Relaxed structures from a DFT study of interstitial H in amorphous In-Ga-Zn oxide (In:Ga:Zn = 4:1:1)

They can include metastable forms and reference structures, such as a clean host or a free molecule. Learned potentials proposed many of the starting structures, and made any amorphous part.

A periodic cell (Ga12HIn48O102Zn12, charge +1), relaxed in HSE06:
175
Lattice="13.0452 0 0 0 13.0452 0 0 0 13.0452" pbc="T T T"
O 3.286 8.43 0.093
O 9.608 2.451 0.363
O 9.903 5.427 0.351
O 5.41 6.003 0.44
Ga 2.535 12.66 0.387
O 7.684 8.015 0.498
O 0.851 9.697 0.482
In 12.612 11.485 0.452
O 7.067 3.463 0.594
O 12.405 4.298 0.618
O 0.359 6.862 0.592
O 6.072 9.97 0.724
O 8.55 11.14 0.728
In 6.604 12.123 0.739
O 2.562 1.4 0.913
O 10.956 8.207 1.041
In 4.115 10.103 1.244
Zn 10.635 0.979 1.292
O 2.304 4.434 1.416
In 4.38 4.406 1.449
O 12.619 1.654 1.468
In 11.528 6.199 1.54
In 8.798 4.131 1.619
O 4.612 12.18 1.646
O 7.503 0.783 1.72
Zn 6.543 6.844 1.825
In 1.642 8.056 1.81
In 7.997 9.593 1.981
O 1.629 12.141 1.976
Ga 12.387 3.353 2.27
O 11.963 11.073 2.407
Ga 6.484 2.086 2.562
O 4.777 2.71 2.597
In 1.346 1.063 2.698
O 10.611 3.633 2.703
O 7.938 5.72 2.711
O 2.989 9.469 2.815
O 12.888 5.258 3.03
O 2.464 6.608 3.038
In 11.353 9.039 2.961
Zn 0.97 10.666 3.001
O 10.114 0.642 3.134
Ga 1.667 4.88 3.104
O 5.264 5.48 3.174
O 6.905 8.252 3.219
O 7.059 11.199 3.195
O 0.334 8.791 3.349
O 7.732 3.25 3.383
O 10.746 6.876 3.417
O 0.728 2.93 3.503
O 9.363 9.251 3.579
In 4.524 12.731 3.566
In 8.215 12.887 3.676
O 6.176 0.838 4.045
Ga 6.724 4.755 4.126
In 8.736 7.117 4.074
In 11.384 12.216 4.083
O 0.075 0.265 4.288
O 2.971 0.857 4.304
In 9.727 2.825 4.368
In 3.921 6.38 4.49
In 6.186 9.712 4.523
Zn 3.899 2.847 4.575
O 2.734 4.486 4.583
Ga 3.14 9.535 4.694
O 4.448 10.985 4.734
In 11.914 5.764 4.802
O 1.62 10.803 4.938
O 11.588 10.21 5.033
O 4.659 8.283 5.082
Zn 12.999 2.331 5.247
O 9.544 12.011 5.2
O 8.456 1.442 5.337
O 5.734 3.554 5.345
O 7.24 6.089 5.313
O 10.211 4.67 5.382
In 1.599 12.759 5.627
In 0.285 9.187 5.715
In 9.589 9.92 5.669
O 11.114 2.11 5.788
O 2.208 8.328 5.783
In 6.525 1.618 6.017
O 12.205 7.442 5.959
O 0.016 4.376 6.119
O 9.19 7.818 6.072
O 7.488 10.092 6.092
Zn 4.421 11.72 6.642
O 6.041 12.671 6.599
In 9.819 0.637 6.701
O 0.879 1.369 6.698
O 3.454 2.875 6.703
In 2.039 4.463 6.709
O 3.855 5.779 6.689
In 11.071 3.88 7.128
In 7.463 7.062 7.121
In 3.77 7.86 7.238
Ga 7.298 11.505 7.25
O 11.611 12.817 7.28
In 5.196 4.164 7.415
O 4.169 9.965 7.417
O 2.79 12.488 7.404
In 10.808 7.523 7.456
Zn 2.673 1.502 7.788
O 6.588 2.584 7.815
O 0.203 10.196 7.784
O 8.546 12.659 7.935
O 10.221 9.571 7.958
Ga 12.738 1.021 8.173
O 9.454 2.694 8.18
O 10.236 5.587 8.164
O 5.686 7.734 8.241
O 6.923 5.344 8.36
O 12.103 2.732 8.547
In 2.533 10.516 8.553
In 11.457 11.252 8.656
O 12.435 7.226 8.833
O 2.353 8.143 8.779
H 10.105 2.465 8.863
O 1.883 4.65 8.877
O 7.205 10.527 8.877
O 8.235 7.749 8.981
O 1.361 1.453 9.239
Zn 0.288 8.929 9.2
Zn 5.476 9.538 9.165
O 4.459 3.083 9.272
In 8.425 4.247 9.347
Ga 8.791 9.488 9.409
Ga 5.996 2.078 9.492
O 6.011 0.281 9.677
In 1.363 6.529 9.778
Ga 6.581 6.827 9.807
O 12.277 12.918 9.775
In 0.406 3.273 10.038
In 11.214 5.94 10.016
O 9.727 11.143 10.001
In 7.901 12.405 9.979
O 4.073 10.517 10.083
O 1.364 10.915 10.205
O 10.111 4.249 10.553
O 5.141 5.713 10.567
In 1.325 12.933 10.563
O 7.151 3.019 10.671
In 3.443 4.17 10.661
O 12.979 5.199 10.852
O 0.808 8.281 10.977
O 5.874 8.299 11.017
O 7.779 5.916 11.067
In 4.835 12.198 11.07
O 8.99 0.604 11.211
Zn 11.049 0.627 11.228
O 8.611 9.217 11.346
O 3.248 0.445 11.425
O 10.835 7.387 11.361
O 12.2 2.215 11.519
O 2.616 5.982 11.468
O 6.715 11.294 11.588
O 1.732 3.269 11.691
In 2.14 9.71 11.777
In 6.37 4.611 12
In 4.373 7.098 12.004
O 11.715 10.314 11.981
Ga 6.901 9.415 12.137
In 9.798 10.981 12.15
In 10.901 3.67 12.332
In 9.066 7.145 12.314
O 4.507 3.594 12.448
In 7.781 1.747 12.501
In 12.328 8.407 12.466
O 0.828 12.859 12.546
O 5.883 0.713 12.552
Zn 4.141 1.725 12.726
O 3.341 11.179 12.675
In 1.155 5.08 12.776
Zn 0.699 1.879 12.858
O 10.943 12.696 12.95

A periodic cell (Ga12HIn48O102Zn12, charge -1), relaxed in r2SCAN:
175
Lattice="13.0452 0 0 0 13.0452 0 0 0 13.0452" pbc="T T T"
O 3.25 8.415 0.106
O 9.884 5.43 0.339
Ga 2.593 12.646 0.345
O 9.593 2.476 0.363
O 5.361 6.038 0.455
O 7.637 8.054 0.525
O 0.832 9.677 0.546
O 7.016 3.453 0.647
O 12.369 4.282 0.609
O 0.315 6.859 0.592
In 12.634 11.558 0.558
In 6.547 12.142 0.738
O 6.038 9.994 0.761
O 8.517 11.208 0.755
O 2.57 1.385 0.91
O 10.862 8.173 1.058
Zn 10.62 1.013 1.304
In 4.071 10.084 1.281
O 2.23 4.286 1.375
O 12.63 1.624 1.461
In 4.313 4.466 1.482
In 8.783 4.14 1.626
In 11.505 6.173 1.56
O 4.507 12.215 1.595
O 7.477 0.805 1.718
Zn 6.487 6.863 1.848
In 1.653 8.032 1.814
O 1.592 12.085 1.912
In 8.007 9.619 1.988
Ga 12.385 3.326 2.249
O 11.959 11.073 2.478
Ga 6.46 2.126 2.55
O 4.741 2.745 2.621
In 1.369 1.031 2.691
O 10.616 3.644 2.687
O 7.912 5.74 2.686
O 2.553 6.478 2.817
O 3.014 9.427 2.902
O 12.895 5.246 3.016
In 11.349 9.04 2.991
Zn 1.048 10.613 3.036
O 10.121 0.672 3.137
Ga 1.656 4.796 3.074
O 5.238 5.511 3.214
O 6.917 8.254 3.214
O 7.033 11.238 3.167
O 7.723 3.263 3.393
O 10.746 6.871 3.436
O 0.339 8.738 3.354
O 0.735 2.914 3.491
In 4.531 12.751 3.549
O 9.351 9.274 3.598
In 8.219 12.897 3.692
O 6.158 0.874 4.044
Ga 6.696 4.759 4.144
In 8.725 7.116 4.069
In 11.389 12.219 4.171
O 0.127 0.206 4.276
O 2.955 0.858 4.291
In 9.734 2.772 4.348
In 3.799 6.469 4.479
In 6.208 9.729 4.511
Zn 3.9 2.855 4.589
O 2.717 4.505 4.583
O 4.511 11.03 4.699
In 11.904 5.699 4.799
Ga 3.241 9.54 4.903
O 1.668 10.722 4.955
O 4.776 8.253 5.107
O 11.621 10.149 5.064
Zn 13.038 2.334 5.25
O 9.545 12.009 5.221
O 8.442 1.39 5.314
O 10.188 4.632 5.342
O 7.269 6.055 5.332
O 5.746 3.542 5.373
O 2.288 7.982 5.587
O 11.17 2.038 5.701
In 0.373 9.058 5.683
In 9.607 9.933 5.71
In 1.618 12.706 5.652
In 6.537 1.616 6.045
O 12.242 7.365 5.951
O 0.02 4.33 6.093
O 9.2 7.802 6.056
O 7.488 10.086 6.101
O 6.039 12.659 6.627
O 0.879 1.346 6.692
O 3.457 2.858 6.681
In 2.029 4.458 6.718
O 3.884 5.715 6.721
Zn 4.426 11.708 6.708
In 9.802 0.773 6.83
O 3.76 9.899 6.926
In 11.016 3.818 7.121
In 7.531 7.011 7.149
In 3.838 7.771 7.257
Ga 7.316 11.493 7.257
O 11.598 12.784 7.302
In 5.194 4.159 7.436
In 10.828 7.539 7.424
O 2.817 12.535 7.405
O 0.475 9.982 7.642
Zn 2.689 1.487 7.775
O 9.408 2.65 7.832
O 6.584 2.574 7.887
O 10.13 9.59 7.909
O 8.536 12.653 7.963
O 10.235 5.601 8.086
Ga 12.737 1.026 8.174
O 5.748 7.749 8.242
O 6.957 5.305 8.409
O 12.163 2.757 8.501
In 2.43 10.338 8.47
In 11.377 11.287 8.739
O 12.423 7.242 8.832
O 1.869 4.684 8.886
O 2.588 8.071 8.898
O 7.215 10.5 8.881
O 8.269 7.716 9.037
In 8.424 3.889 9.13
O 1.391 1.47 9.235
O 4.389 3.051 9.272
Zn 12.944 9.085 9.319
Zn 5.578 9.446 9.273
Ga 8.79 9.483 9.435
Ga 5.913 2.06 9.55
O 5.968 0.269 9.662
In 1.309 6.607 9.743
O 4.196 10.666 9.66
Ga 6.646 6.759 9.835
O 12.274 12.997 9.803
In 0.394 3.294 10.02
In 11.116 5.929 9.974
H 11.851 10.052 9.992
O 9.629 11.177 10.05
In 7.851 12.409 9.996
O 1.449 10.912 10.221
O 9.969 4.258 10.516
O 5.12 5.709 10.543
In 1.333 12.929 10.533
In 3.407 4.203 10.649
O 7.113 2.988 10.692
O 12.901 5.206 10.849
O 0.735 8.296 10.971
O 5.833 8.341 11.021
In 4.778 12.15 11.005
Zn 11.033 0.684 11.223
O 7.705 6.015 11.234
O 8.971 0.577 11.261
O 10.811 7.408 11.33
O 8.59 9.234 11.383
O 3.252 0.443 11.458
O 12.185 2.25 11.525
O 2.561 6.003 11.47
O 6.652 11.282 11.596
O 1.716 3.262 11.682
In 2.035 9.684 11.829
In 6.362 4.617 12.027
In 4.334 7.103 11.97
Ga 6.881 9.409 12.182
O 11.659 10.337 12.207
In 9.771 11.08 12.182
In 10.858 3.708 12.275
In 9.072 7.199 12.37
O 5.855 0.737 12.543
In 7.762 1.745 12.536
O 4.48 3.626 12.452
In 12.27 8.403 12.501
O 0.851 12.857 12.53
O 3.376 11.119 12.597
Zn 4.138 1.757 12.735
Zn 0.704 1.871 12.841
In 1.106 5.075 12.76
O 10.96 12.769 12.962

A periodic cell (Ga12HIn48O102Zn12, charge -1), relaxed in HSE06:
175
Lattice="13.0452 0 0 0 13.0452 0 0 0 13.0452" pbc="T T T"
O 3.252 8.425 0.087
Ga 2.557 12.647 0.318
O 9.593 2.479 0.354
O 9.886 5.433 0.365
O 5.356 6.036 0.463
O 7.661 8.059 0.532
O 0.828 9.673 0.54
O 7.047 3.476 0.612
O 12.37 4.29 0.609
O 0.327 6.855 0.592
In 12.623 11.549 0.554
O 8.493 11.181 0.73
In 6.545 12.142 0.736
O 6.036 9.989 0.761
O 2.558 1.372 0.907
O 10.908 8.168 1.079
Zn 10.612 1.014 1.302
In 4.072 10.09 1.265
O 2.249 4.319 1.375
O 12.624 1.631 1.454
In 4.328 4.46 1.479
In 8.781 4.138 1.633
In 11.514 6.178 1.564
O 4.532 12.197 1.611
O 7.47 0.794 1.742
Zn 6.507 6.863 1.847
In 1.65 8.04 1.811
O 1.564 12.09 1.886
In 8.01 9.619 1.997
Ga 12.377 3.327 2.249
O 11.948 11.062 2.468
Ga 6.463 2.1 2.593
O 4.759 2.748 2.613
In 1.349 1.022 2.683
O 10.603 3.606 2.688
O 7.91 5.73 2.703
O 2.524 6.5 2.835
O 3.015 9.438 2.878
O 12.884 5.231 3.022
In 11.359 9.034 2.996
Zn 1.054 10.614 3.028
O 10.116 0.642 3.135
Ga 1.652 4.81 3.067
O 5.227 5.505 3.225
O 6.936 8.256 3.223
O 7.068 11.22 3.184
O 0.341 8.741 3.349
O 7.718 3.261 3.397
O 10.744 6.854 3.441
O 0.722 2.898 3.485
In 4.518 12.739 3.549
O 9.366 9.258 3.591
In 8.229 12.881 3.701
O 6.141 0.854 4.063
Ga 6.693 4.764 4.146
In 8.732 7.114 4.073
In 11.382 12.201 4.154
O 0.12 0.173 4.264
O 2.939 0.834 4.269
In 9.733 2.77 4.359
In 3.789 6.476 4.469
In 6.221 9.724 4.517
Zn 3.897 2.881 4.586
O 2.705 4.517 4.577
O 4.528 11.022 4.69
In 11.908 5.698 4.805
Ga 3.252 9.536 4.892
O 1.68 10.714 4.942
O 4.776 8.252 5.078
O 11.623 10.136 5.063
O 9.558 11.999 5.218
O 8.438 1.384 5.314
Zn 13.031 2.341 5.262
O 10.213 4.616 5.346
O 7.291 6.046 5.339
O 5.742 3.531 5.372
O 2.302 7.981 5.58
In 1.611 12.692 5.631
O 11.156 2.04 5.713
In 0.388 9.05 5.673
In 9.612 9.927 5.7
O 12.25 7.363 5.948
In 6.535 1.603 6.043
O 0.033 4.334 6.094
O 9.201 7.803 6.064
O 7.503 10.102 6.092
O 6.049 12.655 6.649
O 0.848 1.305 6.688
O 3.428 2.87 6.684
In 2.03 4.476 6.723
O 3.887 5.712 6.715
Zn 4.433 11.702 6.701
In 9.786 0.793 6.845
O 3.779 9.884 6.918
In 11.014 3.822 7.13
In 7.543 6.988 7.158
In 3.844 7.763 7.247
Ga 7.332 11.496 7.262
O 11.554 12.801 7.344
In 5.183 4.148 7.428
In 10.843 7.547 7.417
O 2.819 12.535 7.361
O 0.533 9.955 7.617
Zn 2.651 1.471 7.743
O 9.403 2.673 7.849
O 6.555 2.563 7.865
O 10.125 9.587 7.925
O 8.545 12.654 7.979
O 10.274 5.616 8.089
Ga 12.721 1.029 8.186
O 5.749 7.735 8.231
O 6.97 5.295 8.416
O 12.173 2.77 8.497
In 2.455 10.316 8.461
O 12.419 7.268 8.839
In 11.313 11.323 8.77
O 1.862 4.703 8.882
O 2.602 8.057 8.888
O 7.221 10.503 8.879
O 8.248 7.714 9.037
O 1.381 1.464 9.237
In 8.439 3.906 9.158
O 4.41 3.098 9.281
Zn 12.963 9.111 9.292
Zn 5.589 9.436 9.275
Ga 8.775 9.477 9.436
Ga 5.917 2.08 9.542
O 4.219 10.688 9.623
O 5.97 0.293 9.695
In 1.315 6.621 9.745
Ga 6.64 6.757 9.834
O 12.268 13.009 9.815
In 0.395 3.304 10.017
In 11.138 5.947 9.976
H 11.881 10.112 9.977
In 7.838 12.417 10.009
O 9.604 11.181 10.075
O 1.491 10.913 10.211
O 9.977 4.296 10.531
In 1.323 12.918 10.52
O 5.122 5.72 10.56
O 7.119 3.003 10.678
In 3.406 4.214 10.657
O 12.915 5.218 10.835
O 0.732 8.311 10.966
O 5.83 8.342 11.032
In 4.769 12.147 10.99
Zn 11.023 0.698 11.24
O 7.693 6.019 11.241
O 8.951 0.598 11.255
O 10.809 7.385 11.361
O 8.584 9.226 11.378
O 3.247 0.424 11.463
O 12.171 2.276 11.521
O 2.566 6.005 11.47
O 6.63 11.285 11.592
O 1.71 3.278 11.672
In 2.021 9.688 11.836
In 6.356 4.62 12.02
In 4.338 7.102 11.982
Ga 6.883 9.416 12.186
O 11.649 10.319 12.22
In 9.771 11.058 12.191
In 10.85 3.722 12.286
In 9.06 7.18 12.364
In 7.758 1.759 12.533
O 4.483 3.622 12.45
In 12.274 8.393 12.502
O 0.826 12.853 12.508
O 5.872 0.744 12.566
O 3.359 11.12 12.602
Zn 4.144 1.747 12.746
Zn 0.685 1.874 12.832
In 1.109 5.079 12.757
O 10.947 12.752 12.963

A periodic cell (Ga12HIn48O102Zn12, charge -1), relaxed in r2SCAN:
175
Lattice="13.0452 0 0 0 13.0452 0 0 0 13.0452" pbc="T T T"
O 9.897 5.425 0.33
Ga 2.621 12.61 0.336
O 9.598 2.443 0.369
O 5.361 6.072 0.41
O 3.284 8.325 0.395
O 7.648 8.079 0.516
O 0.841 9.641 0.478
In 12.685 11.495 0.491
O 7.038 3.474 0.603
O 12.37 4.26 0.606
O 0.303 6.854 0.6
O 8.521 11.19 0.71
In 6.547 12.154 0.745
O 6.041 10.021 0.758
O 2.583 1.36 0.902
O 10.842 8.192 1.01
Zn 10.639 0.968 1.285
In 4.072 10.085 1.344
O 2.255 4.324 1.395
O 12.632 1.615 1.457
In 4.335 4.491 1.456
In 11.509 6.171 1.546
In 8.778 4.143 1.609
O 4.507 12.224 1.619
O 7.474 0.81 1.729
Zn 6.468 6.885 1.824
In 1.659 8.027 1.844
O 1.58 12.071 1.89
In 7.981 9.643 1.994
Ga 12.373 3.314 2.249
O 11.948 11.079 2.428
Ga 6.453 2.117 2.566
O 4.753 2.77 2.605
In 1.379 1.018 2.674
O 10.603 3.65 2.684
O 7.899 5.754 2.665
O 2.469 6.491 2.94
In 11.324 9.063 2.929
O 12.878 5.225 3.013
O 2.935 9.499 2.962
O 10.133 0.661 3.122
Ga 1.65 4.781 3.101
Zn 1.07 10.623 3.055
O 5.221 5.541 3.198
O 6.887 8.268 3.212
O 7.042 11.253 3.177
O 0.295 8.756 3.342
O 7.711 3.281 3.382
O 10.741 6.889 3.408
O 0.747 2.911 3.473
O 9.342 9.269 3.583
In 4.556 12.708 3.602
In 8.234 12.906 3.687
O 6.15 0.884 4.064
Ga 6.673 4.775 4.126
In 8.717 7.116 4.057
In 11.406 12.234 4.144
O 0.143 0.229 4.281
O 2.976 0.865 4.285
In 9.703 2.824 4.353
In 3.8 6.465 4.508
In 6.178 9.722 4.53
Zn 3.908 2.847 4.577
O 2.723 4.474 4.603
O 4.518 10.974 4.659
In 11.899 5.722 4.784
Ga 3.207 9.616 4.952
O 11.607 10.178 5.048
O 1.587 10.767 5.028
Zn 13.032 2.334 5.221
O 4.742 8.239 5.187
O 9.551 12.01 5.214
O 8.431 1.404 5.302
O 10.175 4.681 5.348
O 7.245 6.077 5.313
O 5.735 3.56 5.362
O 2.212 8.072 5.596
In 0.305 9.058 5.618
O 11.162 2.086 5.668
In 9.607 9.928 5.679
In 1.671 12.768 5.661
O 12.174 7.39 5.963
In 6.52 1.614 6.053
O 0.006 4.358 6.091
O 9.161 7.823 6.056
O 7.498 10.073 6.101
O 0.907 1.415 6.684
O 3.476 2.865 6.703
In 2.017 4.444 6.717
O 3.836 5.75 6.74
O 6.001 12.635 6.656
In 9.806 0.811 6.81
O 3.652 9.972 6.932
In 11.024 3.824 7.114
In 7.418 7.087 7.113
Ga 7.343 11.503 7.229
O 11.615 12.854 7.237
In 3.747 7.827 7.257
In 5.18 4.186 7.431
In 10.744 7.468 7.44
Zn 4.502 11.753 7.393
O 2.722 12.567 7.511
Zn 2.688 1.545 7.832
O 9.395 2.672 7.809
O 0.142 10.16 7.821
O 6.579 2.606 7.867
O 8.572 12.651 7.937
O 10.222 9.551 7.961
O 10.147 5.539 8.131
Ga 12.758 1.039 8.152
O 5.662 7.809 8.25
O 6.915 5.355 8.385
In 2.305 10.409 8.43
O 12.153 2.751 8.507
In 11.422 11.287 8.609
O 2.197 8.103 8.652
O 12.348 7.144 8.813
O 1.864 4.639 8.894
O 7.282 10.518 8.874
O 8.245 7.747 8.982
In 8.44 3.965 9.091
Zn 0.083 8.878 9.22
O 1.369 1.463 9.259
O 4.394 3.052 9.287
Zn 5.617 9.496 9.323
O 4.35 10.948 9.317
Ga 8.839 9.48 9.434
Ga 5.946 2.094 9.544
O 6.033 0.304 9.658
In 1.281 6.512 9.771
Ga 6.645 6.796 9.841
O 12.305 12.902 9.756
In 0.388 3.265 10.042
In 11.081 5.884 10.01
O 9.764 11.159 9.999
In 7.909 12.396 9.972
O 1.527 10.867 10.259
O 9.966 4.203 10.536
In 1.362 12.888 10.522
O 5.112 5.757 10.553
O 7.137 3.026 10.673
In 3.423 4.199 10.678
H 3.45 8.609 10.829
O 12.878 5.167 10.87
O 0.667 8.238 10.941
O 5.955 8.372 10.988
In 4.821 12.188 10.995
Zn 11.066 0.619 11.197
O 7.744 6.023 11.196
O 9.001 0.548 11.258
O 10.791 7.416 11.302
O 3.274 0.436 11.444
O 8.646 9.271 11.375
O 12.189 2.193 11.515
O 2.544 5.979 11.478
O 6.667 11.283 11.559
O 1.718 3.248 11.702
In 2.154 9.522 11.816
In 4.292 7.216 11.938
In 6.365 4.663 12.009
O 11.738 10.339 12.001
Ga 6.932 9.44 12.191
In 9.827 11.046 12.162
In 10.871 3.657 12.282
In 9.082 7.202 12.382
O 5.872 0.737 12.536
In 7.772 1.762 12.498
O 4.501 3.618 12.454
In 12.27 8.402 12.476
O 0.877 12.851 12.512
O 3.416 11.084 12.59
Zn 4.146 1.754 12.747
Zn 0.718 1.842 12.838
In 1.11 5.061 12.785
O 11 12.719 12.95

A periodic cell (Ga12HIn48O102Zn12, charge -1), relaxed in HSE06:
175
Lattice="13.0452 0 0 0 13.0452 0 0 0 13.0452" pbc="T T T"
Ga 2.588 12.611 0.31
O 9.598 2.443 0.356
O 9.898 5.425 0.355
O 5.361 6.066 0.419
O 3.299 8.326 0.403
O 7.671 8.088 0.517
O 0.849 9.636 0.467
In 12.677 11.487 0.482
O 7.073 3.497 0.564
O 12.37 4.262 0.603
O 0.316 6.844 0.607
O 8.502 11.166 0.68
O 6.043 10.024 0.754
In 6.55 12.158 0.751
O 2.577 1.346 0.902
O 10.88 8.176 1.021
Zn 10.632 0.966 1.275
In 4.078 10.095 1.336
O 12.628 1.62 1.449
O 2.274 4.363 1.399
In 4.35 4.484 1.454
In 11.517 6.171 1.549
In 8.776 4.139 1.615
O 4.537 12.209 1.644
O 7.465 0.797 1.768
Zn 6.487 6.885 1.822
In 1.671 8.03 1.835
O 1.554 12.078 1.866
In 7.977 9.646 1.996
Ga 12.364 3.311 2.248
O 11.938 11.064 2.411
Ga 6.453 2.091 2.617
O 4.769 2.774 2.599
In 1.362 1.009 2.667
O 10.588 3.611 2.686
O 7.897 5.746 2.679
In 11.327 9.056 2.916
O 2.935 9.513 2.947
O 12.864 5.206 3.017
O 2.432 6.513 2.978
Zn 1.082 10.621 3.036
O 10.132 0.621 3.109
Ga 1.643 4.791 3.099
O 5.21 5.534 3.21
O 6.896 8.272 3.218
O 7.075 11.236 3.195
O 0.293 8.755 3.322
O 7.705 3.283 3.389
O 10.739 6.873 3.411
O 0.735 2.896 3.466
O 9.352 9.25 3.566
In 4.542 12.695 3.613
In 8.248 12.891 3.692
O 6.125 0.869 4.093
Ga 6.669 4.781 4.132
In 8.721 7.114 4.058
In 11.399 12.215 4.118
O 0.131 0.202 4.267
O 2.956 0.835 4.272
In 9.696 2.829 4.366
In 3.794 6.464 4.503
In 6.183 9.715 4.534
Zn 3.908 2.868 4.576
O 2.712 4.478 4.599
O 4.529 10.959 4.653
In 11.896 5.715 4.786
Ga 3.208 9.612 4.948
O 11.605 10.158 5.039
O 1.584 10.756 5.016
Zn 13.022 2.337 5.228
O 4.727 8.238 5.17
O 9.565 11.995 5.202
O 8.429 1.396 5.298
O 7.261 6.077 5.32
O 5.731 3.554 5.366
O 10.191 4.67 5.355
O 2.208 8.083 5.602
In 0.306 9.037 5.564
In 1.652 12.75 5.642
O 11.146 2.094 5.677
In 9.603 9.921 5.653
O 12.186 7.379 5.957
In 6.521 1.599 6.057
O 0.015 4.36 6.091
O 9.165 7.825 6.06
O 7.508 10.091 6.087
O 0.875 1.372 6.68
O 3.446 2.879 6.713
In 2.017 4.465 6.721
O 3.836 5.752 6.731
O 6 12.632 6.676
In 9.791 0.835 6.825
O 3.644 9.964 6.934
In 11.025 3.83 7.122
In 7.434 7.061 7.127
Ga 7.351 11.508 7.226
In 3.749 7.828 7.251
O 11.571 12.875 7.271
In 5.169 4.177 7.427
In 10.764 7.484 7.43
Zn 4.49 11.752 7.394
O 2.708 12.555 7.481
Zn 2.641 1.526 7.793
O 6.551 2.595 7.846
O 9.39 2.7 7.821
O 0.134 10.191 7.861
O 8.559 12.671 7.938
O 10.223 9.547 7.973
O 10.184 5.561 8.133
Ga 12.74 1.039 8.165
O 5.662 7.804 8.234
O 6.926 5.347 8.394
In 2.301 10.402 8.423
O 12.164 2.763 8.504
In 11.41 11.295 8.606
O 2.212 8.1 8.653
O 12.352 7.164 8.816
O 1.859 4.658 8.889
O 7.291 10.528 8.866
O 8.223 7.755 8.983
In 8.457 3.989 9.115
Zn 0.086 8.884 9.232
O 1.362 1.461 9.262
O 4.425 3.109 9.299
Zn 5.627 9.494 9.319
O 4.357 10.951 9.313
Ga 8.835 9.486 9.428
Ga 5.955 2.114 9.536
O 6.037 0.329 9.69
In 1.297 6.522 9.777
Ga 6.644 6.806 9.848
O 12.311 12.898 9.755
In 0.393 3.275 10.038
In 11.108 5.903 10.009
O 9.764 11.169 10.001
In 7.905 12.405 9.971
O 1.569 10.874 10.259
O 9.979 4.244 10.547
In 1.36 12.882 10.511
O 5.118 5.774 10.574
O 7.149 3.044 10.659
In 3.427 4.205 10.694
H 3.452 8.607 10.841
O 12.896 5.176 10.856
O 0.678 8.239 10.95
O 5.955 8.379 10.996
In 4.822 12.186 10.983
O 8.986 0.569 11.241
Zn 11.062 0.624 11.197
O 7.738 6.033 11.205
O 10.799 7.393 11.335
O 8.648 9.273 11.363
O 3.276 0.415 11.453
O 12.177 2.215 11.505
O 2.551 5.976 11.481
O 6.655 11.287 11.547
O 1.714 3.26 11.695
In 2.163 9.523 11.817
In 4.296 7.217 11.95
In 6.365 4.672 12.005
O 11.726 10.318 12.027
Ga 6.942 9.454 12.19
In 9.828 11.032 12.156
In 10.864 3.667 12.288
In 9.079 7.187 12.38
In 7.773 1.78 12.48
O 4.509 3.612 12.456
In 12.284 8.391 12.483
O 0.857 12.85 12.49
O 5.897 0.742 12.559
O 3.404 11.086 12.607
Zn 4.159 1.741 12.765
Zn 0.7 1.843 12.828
In 1.112 5.063 12.783
O 10.991 12.705 12.938
